Relaxed structures: amorphous SiO2/HfO2 with an oxide layer of 50% Ac and 50% Nb

Each slab has the added oxide between SiO2 below and HfO2 above. Learned potentials melted, quenched and relaxed it. DFT then relaxed only its middle, for up to 12 steps.

A slab (Ac4Hf24Nb4O112Si24), relaxed in r2SCAN:
168
Lattice="10.5 0 0 0 10.5 0 0 0 30" pbc="T T F"
O 8.124 0.929 5.286
O 7.974 6.078 5.43
O 9.106 3.44 5.487
O 7.489 8.835 5.503
O 5.513 0.102 5.599
O 0.269 1.223 5.558
Si 9.298 1.867 5.924
Si 7.098 10.354 5.948
O 2.879 0.58 6.098
O 4.642 2.486 6.191
Si 8.251 4.642 6.209
O 5.643 7.14 6.223
Si 7.268 7.373 6.184
O 6.774 4.021 6.409
O 4.247 4.987 6.446
O 1.047 9.253 6.363
Si 1.318 0.357 6.479
Si 4.408 0.924 6.483
O 2.831 7.26 6.542
Si 5.257 3.793 6.877
Si 4.265 6.544 6.866
Si 1.547 7.996 7.269
O 9.171 1.807 7.544
O 7.22 0.104 7.56
O 9.016 5.047 7.598
O 0.276 7.023 7.552
O 8.074 7.434 7.617
O 1.049 0.831 8.016
O 4.71 0.629 8.073
Si 9.333 6.546 8.172
O 5.75 8.758 8.376
O 5.366 3.629 8.49
O 4.401 6.579 8.488
Si 6.03 10.327 8.614
Si 10.263 1.562 8.697
O 2.059 8.61 8.677
O 2.837 3.448 9.05
O 0.235 2.993 9.303
Si 5.194 7.645 9.407
Si 4.329 3.638 9.713
O 9.464 6.527 9.78
O 9.642 0.64 9.862
O 6.181 0.279 10.137
Si 1.624 3.076 10.113
Si 2.497 8.238 10.183
O 2.032 6.69 10.305
O 6.409 7.164 10.344
O 4.101 8.227 10.427
O 4.096 4.968 10.629
O 4.861 2.543 10.776
O 3.63 0.243 10.986
O 1.8 1.765 10.98
O 9.448 8.801 11.014
Si 5.023 0.962 11.09
O 1.568 4.303 11.214
Si 2.66 5.517 11.189
Si 9.545 7.219 11.255
O 1.867 9.147 11.344
Si 9.607 10.393 11.304
Si 2.079 0.312 11.77
Si 6.678 7.252 11.943
O 8.253 0.327 12.083
O 8.196 6.679 12.086
O 0.362 0.256 12.224
O 0.149 6.689 12.284
O 5.693 0.807 12.577
O 6.599 8.762 12.553
O 2.99 6.034 12.681
O 5.72 6.225 12.705
Si 6.957 10.315 12.886
O 2.627 0.409 13.32
Ac 9.794 4.908 13.594
Si 4.373 5.951 13.57
O 8.157 3.064 14.271
O 4.463 4.603 14.424
O 7.281 0.086 14.459
O 4.178 7.248 14.53
Ac 2.194 8.654 14.45
Ac 3.421 2.231 14.848
O 1.2 3.705 14.796
Nb 7.976 1.631 15.337
O 8.686 6.299 15.275
O 1.303 6.345 15.63
O 4.65 0.14 15.665
O 9.673 1.187 15.814
O 2.051 0.248 15.962
Nb 1.279 4.687 16.374
Ac 4.643 6.258 16.726
O 3.347 8.49 16.774
O 7.035 2.057 16.913
O 3.103 4.326 16.862
O 9.889 4.523 16.968
O 6.822 4.758 16.978
Nb 8.301 5.91 16.979
Hf 0.529 0.572 17.176
Nb 3.755 10.253 17.165
O 6.97 7.386 17.362
O 10.489 9.191 17.356
O 3.827 1.83 17.481
O 1.168 2.617 17.453
Hf 6.723 3.216 18.506
O 2.007 0.038 18.587
O 9.243 6.676 18.566
Hf 2.991 3.148 18.702
O 1.423 4.806 18.706
O 5.149 9.905 18.659
O 9.542 1.475 18.894
Hf 10.336 3.377 18.889
O 4.962 4.141 18.909
O 8.399 4.192 18.988
O 4.841 7.046 19.105
Hf 6.502 8.332 19.061
Hf 10.392 8.353 19.144
O 8.378 9.295 19.095
O 1.683 7.533 19.37
O 6.809 1.628 19.831
O 1.355 2.481 19.978
Hf 8.483 0.357 20.249
O 3.705 1.867 20.21
Hf 5.086 0.483 20.427
Hf 1.862 0.619 20.449
Hf 5.169 5.597 20.416
Hf 8.595 5.769 20.44
Hf 1.418 5.925 20.416
O 6.963 6.963 20.443
O 10.448 9.988 20.689
O 10.287 4.466 20.796
O 3.263 4.918 20.829
O 10.15 7.044 20.842
O 6.808 4.473 20.916
O 6.723 9.742 20.908
O 3.41 9.866 20.951
O 1.577 0.473 22.541
O 5.076 0.48 22.538
O 8.577 0.48 22.54
O 1.58 5.723 22.545
O 5.077 5.731 22.543
O 8.576 5.732 22.545
O 1.579 3.197 22.735
O 5.078 3.205 22.738
O 8.581 3.206 22.733
O 1.577 8.447 22.726
O 5.078 8.453 22.74
O 8.576 8.454 22.738
Hf 3.327 4.318 23.028
Hf 6.829 4.322 23.023
Hf 10.331 4.32 23.027
Hf 3.326 9.567 23.019
Hf 6.827 9.57 23.025
Hf 10.328 9.569 23.021
Hf 1.577 1.729 24.126
Hf 5.076 1.732 24.124
Hf 8.578 1.736 24.122
Hf 1.577 6.984 24.125
Hf 5.077 6.982 24.129
Hf 8.577 6.985 24.13
O 3.326 0.437 24.491
O 6.824 0.442 24.495
O 10.326 0.439 24.493
O 6.83 2.882 24.548
O 3.33 5.689 24.499
O 6.825 5.691 24.497
O 10.328 5.691 24.498
O 10.331 8.134 24.549
O 3.325 2.879 24.556
O 10.328 2.881 24.553
O 3.322 8.132 24.551
O 6.828 8.133 24.557

A slab (Ac4Hf24Nb4O112Si24), relaxed in r2SCAN:
168
Lattice="10.5 0 0 0 10.5 0 0 0 30" pbc="T T F"
O 4.651 5.591 5.341
O 7.371 4.934 5.369
O 1.428 1.684 5.617
O 9.384 2.866 5.611
O 2.756 3.813 5.577
O 6.246 7.569 5.556
O 9.777 0.232 5.881
Si 6.162 5.963 5.858
O 4.251 1.66 6.043
Si 10.389 1.69 6.185
O 6.855 2.518 6.221
Si 8.045 3.649 6.198
Si 3.29 5.213 6.16
O 2.093 6.323 6.172
O 6.211 10.37 6.182
Si 2.782 2.344 6.265
O 8.3 8.687 6.329
O 0.492 8.458 6.519
Si 6.706 8.83 6.502
Si 5.757 1.38 6.656
Si 9.676 9.382 6.765
Si 1.117 7.121 7.211
O 6.214 5.723 7.464
O 8.59 4.231 7.638
O 3.717 4.89 7.69
O 10.267 6.33 7.697
O 10.495 1.789 7.817
O 2.528 2.356 7.884
O 6.161 8.542 7.999
O 5.701 1.542 8.269
O 9.468 9.701 8.335
O 0.676 4.146 8.501
Si 9.78 4.975 8.463
Si 5.046 5.304 8.496
O 2.06 7.514 8.482
Si 1.121 2.605 8.658
O 5.356 3.973 9.321
Si 6.306 7.849 9.44
O 5.29 6.547 9.53
Si 5.865 2.482 9.596
O 7.974 7.774 9.567
Si 9.218 8.851 9.739
O 9.101 4.973 9.926
O 7.442 2.71 10.043
Si 1.767 7.875 10.04
O 0.238 8.411 10.011
O 1.227 2.132 10.168
O 2.96 8.829 10.568
O 5.691 8.783 10.582
O 5.024 1.862 10.811
Si 8.39 3.786 10.79
O 1.546 6.568 10.999
O 8.854 9.424 11.282
O 9.577 2.899 11.497
Si 4.342 8.834 11.52
Si 0.713 2.621 11.614
O 7.609 4.559 11.994
O 1.62 3.853 12.107
O 4.623 10.249 12.273
Si 4.905 1.327 12.352
Si 0.739 6.503 12.404
O 10.021 5.446 12.502
O 8.055 7.125 12.621
O 4.183 7.73 12.63
Si 9 8.459 12.628
O 0.73 1.431 12.657
O 0.054 7.94 12.785
O 4.061 4.717 12.988
Si 8.477 5.588 12.964
O 6.23 1.809 13.167
O 3.583 1.877 13.161
Si 2.536 4.49 13.312
O 1.834 6.025 13.509
Ac 8.694 1.318 13.743
O 2.123 9.859 13.736
O 8.528 9.326 13.911
Nb 2.091 1.055 14.185
O 8.19 5.026 14.423
Ac 5.68 4.024 14.477
O 2.295 3.724 14.731
Ac 3.239 7.929 14.737
O 0.333 1.252 15.077
O 5.857 7.78 15.349
O 8.017 2.829 15.592
Hf 7.607 8.649 15.78
O 3.053 0.772 15.873
O 8.978 7.129 15.864
O 7.5 0.214 15.969
O 3.974 5.665 16.086
O 1.21 6.618 16.207
O 10.419 4.226 16.442
O 5.333 2.543 16.528
O 6.709 5.447 16.464
Hf 1.993 4.714 16.611
Nb 8.625 4.698 16.561
O 1.083 9.131 16.917
Hf 7.122 1.825 17.122
Nb 5.355 6.676 17.054
Nb 10.396 7.573 17.157
Ac 0.268 1.06 17.326
O 3.861 8.1 17.279
O 2.27 2.832 17.428
O 9.069 9.146 17.422
Hf 3.82 1.672 17.488
O 6.642 8.203 17.698
O 8.027 3.543 17.951
O 9.199 6.005 18.126
O 5.771 0.533 18.393
O 2.313 5.317 18.446
Hf 2.474 8.774 18.466
O 2.405 0.374 18.638
O 8.513 0.939 18.584
O 5.377 5.779 18.718
O 0.793 7.514 18.918
Hf 7.677 9.435 18.876
O 4.54 2.731 19.393
O 0.136 2.372 19.873
O 8.455 8.123 20.029
Hf 5.513 4.453 20.126
O 3.073 7.873 20.067
Hf 2.105 6.164 20.186
Hf 8.971 6.259 20.17
Hf 5.488 1.176 20.319
Hf 1.74 1.217 20.436
Hf 8.752 1.8 20.409
O 6.957 2.709 20.434
O 7.305 0.106 20.711
O 7.331 5.278 20.745
O 3.718 0.377 20.841
O 0.228 5.464 20.794
O 0.363 10.464 20.789
O 3.748 5.041 20.856
O 5.503 1.273 22.45
O 9.012 1.276 22.448
O 9.01 6.527 22.45
O 2.009 1.275 22.456
O 2.009 6.524 22.452
O 5.506 6.524 22.452
O 2.007 4.002 22.646
O 5.504 4.003 22.641
O 9.006 4.005 22.643
O 2.009 9.25 22.644
O 5.505 9.252 22.648
O 9.009 9.256 22.644
Hf 0.256 5.121 22.936
Hf 3.755 5.122 22.937
Hf 7.255 5.122 22.935
Hf 0.26 10.373 22.937
Hf 3.756 10.371 22.941
Hf 7.257 10.37 22.935
Hf 2.006 2.537 24.038
Hf 5.505 2.536 24.031
Hf 9.006 2.535 24.03
Hf 2.007 7.786 24.035
Hf 5.506 7.785 24.036
Hf 9.008 7.788 24.032
O 0.257 1.247 24.407
O 3.758 1.248 24.41
O 7.258 1.246 24.401
O 0.257 6.498 24.404
O 3.756 6.497 24.407
O 7.258 6.497 24.404
O 0.254 3.688 24.461
O 3.756 3.689 24.463
O 7.254 3.686 24.457
O 0.257 8.94 24.462
O 3.755 8.938 24.468
O 7.257 8.938 24.461

A slab (Ac4Hf24Nb4O112Si24), relaxed in r2SCAN:
168
Lattice="10.5 0 0 0 10.5 0 0 0 30" pbc="T T F"
O 0.847 8.879 5.203
O 0.932 1.259 5.419
O 0.265 6.257 5.53
O 2.784 7.264 5.546
Si 1.23 7.497 5.974
O 1.045 3.868 6.124
Si 0.783 10.255 6.054
O 8.918 4.305 6.192
O 5.348 8.243 6.156
O 4.71 5.647 6.283
Si 10.377 4.962 6.437
Si 4.135 7.156 6.402
Si 1.398 2.364 6.548
O 9.794 10.191 6.651
O 8.168 1.87 6.774
O 2.973 2.084 6.85
O 4.761 0.127 6.94
O 6.418 3.913 6.971
Si 7.937 3.423 7.147
O 2.071 10.156 7.073
Si 5.804 9.42 7.224
O 7.31 9.97 7.155
Si 8.584 0.428 7.398
Si 3.33 0.616 7.479
Si 5.347 4.935 7.599
O 1.03 7.616 7.603
O 0.608 2.029 7.929
O 10.328 5.417 7.999
O 3.703 7.353 7.961
O 4.253 4.157 8.508
O 5.888 6.121 8.621
O 8.192 3.64 8.721
O 5.713 8.797 8.727
Si 0.256 6.779 8.768
O 9.165 0.664 8.92
Si 4.938 7.411 9.018
O 3.46 0.611 9.087
Si 0.124 1.188 9.236
O 9.868 7.995 9.508
O 1.16 6.245 10.004
O 0.738 10.373 9.966
Si 8.557 2.915 10.124
Si 3.931 3.921 10.095
O 10.149 2.372 10.266
O 7.441 1.776 10.364
O 4.709 2.53 10.365
O 2.406 3.788 10.486
O 4.458 7.506 10.538
Si 3.973 1.079 10.573
Si 10.408 9.087 10.646
O 4.671 5.005 11.098
O 5.318 0.39 11.235
O 8.581 3.853 11.416
O 2.787 1.098 11.611
Si 6.511 1.428 11.633
Si 1.245 6.67 11.569
O 0.913 8.256 11.607
O 9.285 9.707 11.639
Si 4.235 6.429 11.718
Ac 1.257 2.7 12.236
O 2.707 6.43 12.191
O 0.258 5.756 12.48
O 6.327 2.772 12.569
O 7.399 5.926 12.626
O 7.184 8.516 12.605
O 7.365 0.601 12.757
Si 8.233 9.733 12.9
O 5.078 6.86 13.037
Nb 7.679 4.173 13.127
Si 6.643 7.199 13.305
O 9.389 4.254 14.082
Si 0.232 5.287 14.074
O 1.505 4.277 14.225
O 8.743 9.778 14.4
O 1.492 1.617 14.456
O 6.843 3.978 14.755
O 6.9 7.168 14.88
O 0.229 6.456 15.115
Ac 5.788 1.532 15.157
O 3.846 3.04 15.245
O 4.571 9.86 15.162
Nb 1.981 2.832 15.657
O 8.156 1.678 15.866
Ac 4.768 5.107 16.252
Si 7.702 7.066 16.325
O 3.698 7.313 16.274
Hf 8.681 10.267 16.426
O 0.095 3.343 16.548
Hf 8.519 3.571 16.531
O 8.255 5.578 16.521
O 0.153 0.031 16.599
O 8.744 8.239 16.592
Nb 4.5 8.928 16.692
O 6.401 10.191 16.994
O 2.381 4.617 17.133
O 6.408 3.412 17.159
Ac 1.189 7.05 17.212
O 6.326 7.249 17.244
O 2.247 1.858 17.319
O 2.785 9.57 17.317
Nb 1.282 0.12 18.064
Hf 1.089 3.586 18.405
O 8.532 0.071 18.572
O 8.618 3.356 18.561
O 5.034 1.715 18.724
O 0.243 5.348 18.703
O 5.029 5.304 18.723
O 4.941 8.88 18.743
O 0.441 9.033 18.769
O 0.412 1.66 18.921
O 8.538 7.062 19.028
Hf 6.447 0.04 19.054
Hf 6.459 3.446 19.141
Hf 6.517 7.022 19.271
O 2.723 7.063 19.676
O 2.585 0.089 19.823
O 2.615 3.578 19.831
O 7.22 1.747 20.029
O 7.262 5.171 19.974
O 7.198 8.874 20.013
Hf 9.232 1.776 20.122
Hf 9.295 5.427 20.123
Hf 9.273 8.786 20.065
Hf 3.757 1.785 20.208
Hf 3.701 5.35 20.204
Hf 3.605 8.825 20.247
O 4.989 0.05 20.743
O 5.011 3.537 20.723
O 10.153 3.56 20.688
O 10.022 0.053 20.806
O 5.039 7.064 20.755
O 10.229 7.107 20.809
O 3.779 1.825 22.364
O 9.027 1.823 22.36
O 3.774 5.316 22.366
O 9.024 5.316 22.368
O 3.778 8.816 22.367
O 9.026 8.813 22.366
O 1.052 1.819 22.561
O 6.303 1.818 22.556
O 1.05 5.318 22.569
O 6.301 5.317 22.563
O 1.052 8.816 22.564
O 6.302 8.817 22.561
Hf 5.19 0.068 22.85
Hf 10.44 0.068 22.847
Hf 5.186 3.567 22.849
Hf 5.187 7.065 22.85
Hf 10.437 3.567 22.853
Hf 10.437 7.067 22.856
Hf 2.524 1.818 23.948
Hf 7.774 1.818 23.945
Hf 7.772 8.816 23.949
Hf 2.523 5.316 23.953
Hf 7.772 5.316 23.951
Hf 2.523 8.816 23.951
O 3.817 0.07 24.319
O 9.066 0.07 24.314
O 3.815 3.567 24.322
O 9.066 3.566 24.325
O 3.814 7.066 24.321
O 9.064 7.067 24.326
O 1.377 0.068 24.374
O 6.627 0.069 24.374
O 1.374 3.566 24.38
O 6.624 3.566 24.374
O 1.374 7.069 24.384
O 6.624 7.068 24.377
